Relaxed surfaces of LaNiGa3 (I4mm)

Miller indices refer to the conventional cell with roughly a = 4.2 Å, c = 10.2 Å. A slab's termination, or an adsorbate's site, needn't be the most stable one. Unless it was free, the lattice is the bulk crystal's, which may come from another functional.

A (112) slab (9 Ga, 3 La and 3 Ni atoms), relaxed in RPBE with the first 5 atoms held:
15
Lattice="6.0469 0 0 0 6.1635 0 0 0 22.1627" pbc="T T F"
Ga 2.12 3.082 10.471
La 2.919 0 10.944
Ga 5.916 1.541 10.929
Ga 5.916 4.623 10.929
Ni 4.179 3.082 11.691
Ga 3.543 0 7.833
Ga 1.379 1.628 8.211
Ga 1.379 4.535 8.211
La 4.467 3.082 8.357
Ni 5.692 0 8.979
Ga 0.518 0 13.481
La 1.506 3.082 13.495
Ga 4.581 1.646 13.581
Ga 4.581 4.517 13.581
Ni 2.86 0 13.739

A (112) slab (9 Ga, 3 La and 3 Ni atoms), relaxed in RPBE with the first 6 atoms held:
15
Lattice="6.0469 0 0 0 6.1635 0 0 0 22.1627" pbc="T T F"
Ni 2.86 0 7.173
Ga 4.581 1.646 7.331
Ga 4.581 4.517 7.331
Ga 0.518 0 7.432
La 1.506 3.082 7.418
Ni 4.179 3.082 9.221
La 2.921 0 9.819
Ga 5.939 1.492 9.974
Ga 5.939 4.672 9.974
Ga 2.067 3.082 10.422
Ni 5.689 0 11.936
La 4.462 3.082 12.473
Ga 1.372 1.625 12.688
Ga 1.372 4.538 12.688
Ga 3.518 0 12.998

A (112) slab with H added as an adsorbate (9 Ga, 1 H, 3 La and 3 Ni atoms), relaxed in RPBE with the first 9 atoms held:
16
Lattice="6.0469 0 0 0 6.1635 0 0 0 22.1627" pbc="T T F"
Ga 3.543 0 6.583
Ga 1.379 1.628 6.961
Ga 1.379 4.535 6.961
La 4.467 3.082 7.107
Ni 5.692 0 7.729
Ga 2.12 3.082 9.221
La 2.919 0 9.694
Ga 5.916 1.541 9.679
Ga 5.916 4.623 9.679
Ni 4.18 3.064 10.338
Ga 4.456 4.573 12.215
Ga 0.482 6.156 12.249
Ga 4.582 1.74 12.327
La 1.485 3.105 12.269
Ni 2.826 0.146 12.688
H 2.93 1.502 13.51

A (112) slab with H added as an adsorbate (9 Ga, 1 H, 3 La and 3 Ni atoms), relaxed in RPBE with the first 6 atoms held:
16
Lattice="6.0469 0 0 0 6.1635 0 0 0 22.1627" pbc="T T F"
Ni 2.86 0 7.173
Ga 4.581 1.646 7.331
Ga 4.581 4.517 7.331
Ga 0.518 0 7.432
La 1.506 3.082 7.418
Ni 4.179 3.082 9.221
La 2.905 6.161 9.812
Ga 5.943 1.457 9.923
Ga 5.928 4.701 9.986
Ga 2.041 3.081 10.397
Ni 5.75 0.035 12.009
La 4.511 3.011 12.399
Ga 1.595 1.715 12.712
Ga 1.378 4.468 12.714
Ga 3.506 6.042 12.969
H 5.957 1.084 13.203

A (112) slab with H added as an adsorbate (9 Ga, 1 H, 3 La and 3 Ni atoms), relaxed in RPBE with the first 9 atoms held:
16
Lattice="6.0469 0 0 0 6.1635 0 0 0 22.1627" pbc="T T F"
Ga 3.543 0 6.583
Ga 1.379 1.628 6.961
Ga 1.379 4.535 6.961
La 4.467 3.082 7.107
Ni 5.692 0 7.729
Ga 2.12 3.082 9.221
La 2.919 0 9.694
Ga 5.916 1.541 9.679
Ga 5.916 4.623 9.679
Ni 4.187 3.082 10.345
Ga 0.5 0 12.265
Ga 4.486 1.612 12.263
La 1.478 3.082 12.317
Ga 4.486 4.551 12.263
Ni 2.786 0 12.756
H 1.69 0 13.872

A (112) slab with OH added as an adsorbate (9 Ga, 1 H, 3 La, 3 Ni and 1 O atoms), relaxed in RPBE with the first 9 atoms held:
17
Lattice="6.0469 0 0 0 6.1635 0 0 0 22.1627" pbc="T T F"
Ga 3.543 0 6.583
Ga 1.379 1.628 6.961
Ga 1.379 4.535 6.961
La 4.467 3.082 7.107
Ni 5.692 0 7.729
Ga 2.12 3.082 9.221
La 2.919 0 9.694
Ga 5.916 1.541 9.679
Ga 5.916 4.623 9.679
Ni 4.162 3.062 10.404
Ga 0.606 0.127 12.006
Ga 4.623 4.615 12.134
Ga 4.403 1.515 12.261
La 1.502 3.171 12.428
Ni 2.825 5.964 12.956
O 2.253 4.51 14.221
H 2.94 4.326 14.88

A (112) slab with OH added as an adsorbate (9 Ga, 1 H, 3 La, 3 Ni and 1 O atoms), relaxed in RPBE with the first 9 atoms held:
17
Lattice="6.0469 0 0 0 6.1635 0 0 0 22.1627" pbc="T T F"
Ga 3.543 0 6.583
Ga 1.379 1.628 6.961
Ga 1.379 4.535 6.961
La 4.467 3.082 7.107
Ni 5.692 0 7.729
Ga 2.12 3.082 9.221
La 2.919 0 9.694
Ga 5.916 1.541 9.679
Ga 5.916 4.623 9.679
Ni 4.186 3.082 10.283
Ga 0.507 0.001 12.014
Ga 4.53 1.654 12.195
Ga 4.531 4.51 12.195
Ni 2.843 0 12.475
La 1.512 3.082 12.737
O 1.774 3.086 14.836
H 1.973 3.088 15.782

A (112) slab with OH added as an adsorbate (9 Ga, 1 H, 3 La, 3 Ni and 1 O atoms), relaxed in RPBE with the first 6 atoms held:
17
Lattice="6.0469 0 0 0 6.1635 0 0 0 22.1627" pbc="T T F"
Ni 2.86 0 7.173
Ga 4.581 1.646 7.331
Ga 4.581 4.517 7.331
Ga 0.518 0 7.432
La 1.506 3.082 7.418
Ni 4.179 3.082 9.221
La 2.953 0 9.877
Ga 5.957 1.584 9.982
Ga 5.924 4.648 9.971
Ga 2.127 3.038 10.445
Ni 5.593 0.1 11.858
Ga 1.265 4.666 12.415
Ga 1.24 1.684 12.745
La 4.348 3.26 12.764
Ga 3.491 0.132 13.103
O 3.776 4.815 14.541
H 3.017 4.75 15.145

A (112) slab (9 Ga, 3 La and 3 Ni atoms), relaxed in RPBE with the first 9 atoms held:
15
Lattice="6.0469 0 0 0 6.1635 0 0 0 22.1627" pbc="T T F"
Ga 3.543 0 6.583
Ga 1.379 1.628 6.961
Ga 1.379 4.535 6.961
La 4.467 3.082 7.107
Ni 5.692 0 7.729
Ga 2.12 3.082 9.221
La 2.919 0 9.694
Ga 5.916 1.541 9.679
Ga 5.916 4.623 9.679
Ni 4.189 3.082 10.308
Ga 0.452 0 12.162
Ga 4.486 1.67 12.269
La 1.46 3.082 12.251
Ga 4.488 4.495 12.269
Ni 2.791 0 12.503
